Relaxed structures: Fm-3m Cu(111) on Fm-3m Li3Sb(111)

13 cells of Cu(111) on 4 of Li3Sb(111), with [13-4] along [10-1]; the film is strained by +1.4% and +1.4% in the plane and −0.9% along its normal. The learned potential PET-MAD placed the film on the substrate, for up to three pairs of terminations. DFT then relaxed up to 6 Å on each side of the interface, with the rest of the substrate held and the rest of the film rigid, and the same atoms of each slab alone.

The interface (Cu78Li72Sb24), relaxed in r2SCAN+rVV10:
174
Lattice="-9.2287 0 0 4.6144 -7.9923 0 0 0 48" pbc="T T F"
Li 2.293 -4.01 7.414
Li -0.014 -0.013 7.414
Li -2.163 -6.582 7.838
Li -4.47 -2.586 7.838
Li 2.133 -6.767 7.946
Li -0.175 -2.771 7.946
Sb -4.688 -5.374 8.566
Sb -6.995 -1.378 8.566
Sb 0.051 -5.304 8.825
Sb -2.256 -1.308 8.825
Li -2.347 -4.027 9.45
Li -4.654 -0.03 9.45
Li -4.604 -7.988 9.852
Li -6.911 -3.992 9.852
Li 2.213 -6.719 10.653
Li -2.199 -6.615 10.704
Li -0.094 -2.723 10.653
Li -4.506 -2.619 10.704
Li -4.626 -5.342 11.514
Li -6.934 -1.346 11.514
Li 0.023 -5.318 11.614
Li -2.284 -1.322 11.614
Sb -2.307 -3.996 12.521
Sb 2.307 -3.996 12.521
Sb -4.614 0 12.521
Sb 0 0 12.521
Li -2.307 -6.66 13.463
Li 2.307 -6.66 13.463
Li -4.614 -2.664 13.463
Li 0 -2.664 13.463
Li -4.614 -5.328 14.405
Li 0 -5.328 14.405
Li -6.921 -1.332 14.405
Li -2.307 -1.332 14.405
Li -2.307 -3.996 15.346
Li 2.307 -3.996 15.346
Li -4.614 0 15.346
Li 0 0 15.346
Sb -2.307 -6.66 16.288
Sb 2.307 -6.66 16.288
Sb -4.614 -2.664 16.288
Sb 0 -2.664 16.288
Li -4.614 -5.328 17.23
Li 0 -5.328 17.23
Li -6.921 -1.332 17.23
Li -2.307 -1.332 17.23
Li -2.307 -3.996 18.172
Li 2.307 -3.996 18.172
Li -4.614 0 18.172
Li 0 0 18.172
Li -2.307 -6.66 19.114
Li 2.307 -6.66 19.114
Li -4.614 -2.664 19.114
Li 0 -2.664 19.114
Sb -4.614 -5.328 20.056
Sb 0 -5.328 20.056
Sb -6.921 -1.332 20.056
Sb -2.307 -1.332 20.056
Li -2.307 -3.996 20.998
Li 2.307 -3.996 20.998
Li -4.614 0 20.998
Li 0 0 20.998
Li -2.307 -6.66 21.94
Li 2.307 -6.66 21.94
Li -4.614 -2.664 21.94
Li 0 -2.664 21.94
Li -4.614 -5.328 22.882
Li 0 -5.328 22.882
Li -6.921 -1.332 22.882
Li -2.307 -1.332 22.882
Sb -0.018 -7.987 23.737
Sb -2.312 -4.007 23.738
Sb -4.617 -7.978 23.895
Sb 2.3 -3.994 23.879
Li 2.264 -6.689 24.706
Li -0.049 -2.659 24.684
Li -4.584 -2.643 24.721
Li -2.294 -6.648 24.767
Li -4.769 -5.385 25.649
Li 0.155 -5.21 25.722
Li -7.05 -1.429 25.654
Li -2.171 -1.258 25.824
Li -0.016 -7.969 26.362
Li -2.325 -4.022 26.367
Li -6.881 -3.977 26.917
Li -4.571 -7.951 27.036
Sb 2.282 -6.658 27.621
Sb -0.033 -2.676 27.552
Sb -4.548 -2.606 27.558
Sb -2.243 -6.606 27.738
Li -4.627 -5.287 28.445
Li 0.12 -5.267 28.436
Li -7.039 -1.408 28.441
Li -2.208 -1.231 28.527
Li -2.235 -3.878 28.714
Li -4.642 -0.017 28.701
Cu -4.529 -3.019 30.343
Cu -3.471 -7.348 30.446
Cu 0.393 -1.816 30.427
Cu 1.498 -6.136 30.464
Cu 3.284 -7.921 30.587
Cu -1.022 -6.689 30.55
Cu -0.322 -4.236 30.643
Cu -7.045 -3.633 30.556
Cu -5.3 -5.478 30.714
Cu -2.835 -4.931 30.713
Cu -2.065 -2.433 30.739
Cu -6.262 -1.166 30.692
Cu -3.773 -0.603 30.768
Cu -7.768 -0.798 32.549
Cu 1.891 -7.527 32.648
Cu -4.863 -6.944 32.604
Cu -2.412 -6.375 32.636
Cu 0.082 -5.735 32.568
Cu 2.507 -5.089 32.611
Cu -4.208 -4.454 32.639
Cu 0.78 -3.227 32.597
Cu -5.943 -2.665 32.584
Cu -0.971 -1.399 32.614
Cu -1.698 -3.902 32.666
Cu -3.504 -2.063 32.67
Cu -5.245 -0.159 32.658
Cu -2.048 -7.782 34.644
Cu 0.457 -7.144 34.65
Cu 2.95 -6.521 34.644
Cu -3.81 -5.913 34.641
Cu -1.315 -5.325 34.648
Cu 1.144 -4.684 34.632
Cu -5.6 -4.072 34.646
Cu -0.615 -2.841 34.64
Cu -7.359 -2.227 34.617
Cu -2.388 -1.003 34.643
Cu 0.101 -0.381 34.641
Cu -3.097 -3.469 34.667
Cu -4.888 -1.617 34.653
Cu 3.304 -7.961 36.677
Cu -3.44 -7.346 36.677
Cu -0.955 -6.731 36.677
Cu 1.53 -6.116 36.677
Cu -5.215 -5.502 36.677
Cu -2.73 -4.887 36.677
Cu -0.245 -4.272 36.677
Cu -6.989 -3.657 36.677
Cu -4.505 -3.042 36.677
Cu -2.02 -2.428 36.677
Cu 0.465 -1.813 36.677
Cu -6.28 -1.198 36.677
Cu -3.795 -0.583 36.677
Cu 1.879 -7.556 38.692
Cu -4.865 -6.941 38.692
Cu -2.38 -6.326 38.692
Cu 0.105 -5.711 38.692
Cu 2.589 -5.097 38.692
Cu -4.155 -4.482 38.692
Cu -1.67 -3.867 38.692
Cu 0.815 -3.252 38.692
Cu -5.929 -2.637 38.692
Cu -3.445 -2.023 38.692
Cu -0.96 -1.408 38.692
Cu -7.704 -0.793 38.692
Cu -5.22 -0.178 38.692
Cu -2.024 -7.758 40.699
Cu 0.461 -7.144 40.699
Cu 2.945 -6.529 40.699
Cu -3.799 -5.914 40.699
Cu -1.314 -5.299 40.699
Cu 1.171 -4.684 40.699
Cu -5.573 -4.07 40.699
Cu -3.089 -3.455 40.699
Cu -0.604 -2.84 40.699
Cu -7.348 -2.225 40.699
Cu -4.864 -1.611 40.699
Cu -2.379 -0.996 40.699
Cu 0.106 -0.381 40.699

The strained slab of Fm-3m Cu(111) alone (Cu78), relaxed in r2SCAN+rVV10:
78
Lattice="-9.2287 0 0 4.6144 -7.9923 0 0 0 24" pbc="T T F"
Cu 3.281 -7.966 6.973
Cu -3.464 -7.351 6.973
Cu -0.978 -6.737 6.973
Cu 1.506 -6.121 6.973
Cu -5.239 -5.506 6.971
Cu -2.754 -4.893 6.972
Cu -0.27 -4.277 6.972
Cu -7.014 -3.662 6.973
Cu -4.528 -3.047 6.972
Cu -2.045 -2.434 6.972
Cu 0.441 -1.818 6.973
Cu -6.303 -1.203 6.971
Cu -3.818 -0.588 6.971
Cu 1.862 -7.554 8.978
Cu -4.882 -6.938 8.979
Cu -2.399 -6.326 8.979
Cu 0.086 -5.71 8.979
Cu 2.57 -5.094 8.98
Cu -4.173 -4.479 8.979
Cu -1.689 -3.866 8.979
Cu 0.794 -3.25 8.979
Cu -5.949 -2.635 8.979
Cu -3.465 -2.021 8.979
Cu -0.982 -1.406 8.978
Cu -7.724 -0.793 8.979
Cu -5.238 -0.176 8.979
Cu -2.047 -7.758 10.993
Cu 0.439 -7.142 10.993
Cu 2.925 -6.527 10.993
Cu -3.82 -5.911 10.993
Cu -1.335 -5.299 10.993
Cu 1.148 -4.682 10.993
Cu -5.596 -4.068 10.993
Cu -3.11 -3.453 10.994
Cu -0.627 -2.837 10.993
Cu -7.37 -2.224 10.993
Cu -4.886 -1.609 10.993
Cu -2.401 -0.993 10.993
Cu 0.083 -0.379 10.992
Cu 3.278 -7.959 13.007
Cu -3.466 -7.345 13.007
Cu -0.982 -6.73 13.007
Cu 1.503 -6.115 13.007
Cu -5.241 -5.5 13.007
Cu -2.756 -4.885 13.007
Cu -0.272 -4.271 13.007
Cu -7.016 -3.656 13.007
Cu -4.531 -3.041 13.007
Cu -2.047 -2.426 13.007
Cu 0.438 -1.811 13.007
Cu -6.306 -1.197 13.007
Cu -3.821 -0.582 13.007
Cu 1.853 -7.554 15.022
Cu -4.891 -6.94 15.022
Cu -2.407 -6.325 15.022
Cu 0.078 -5.71 15.022
Cu 2.563 -5.095 15.022
Cu -4.181 -4.481 15.022
Cu -1.697 -3.866 15.022
Cu 0.788 -3.251 15.022
Cu -5.956 -2.636 15.022
Cu -3.471 -2.021 15.022
Cu -0.987 -1.407 15.022
Cu -7.731 -0.792 15.022
Cu -5.246 -0.177 15.022
Cu -2.05 -7.757 17.029
Cu 0.434 -7.142 17.029
Cu 2.919 -6.528 17.029
Cu -3.825 -5.913 17.029
Cu -1.341 -5.298 17.029
Cu 1.144 -4.683 17.029
Cu -5.6 -4.068 17.029
Cu -3.115 -3.454 17.029
Cu -0.631 -2.839 17.029
Cu -7.375 -2.224 17.029
Cu -4.89 -1.609 17.029
Cu -2.405 -0.994 17.029
Cu 0.079 -0.38 17.029
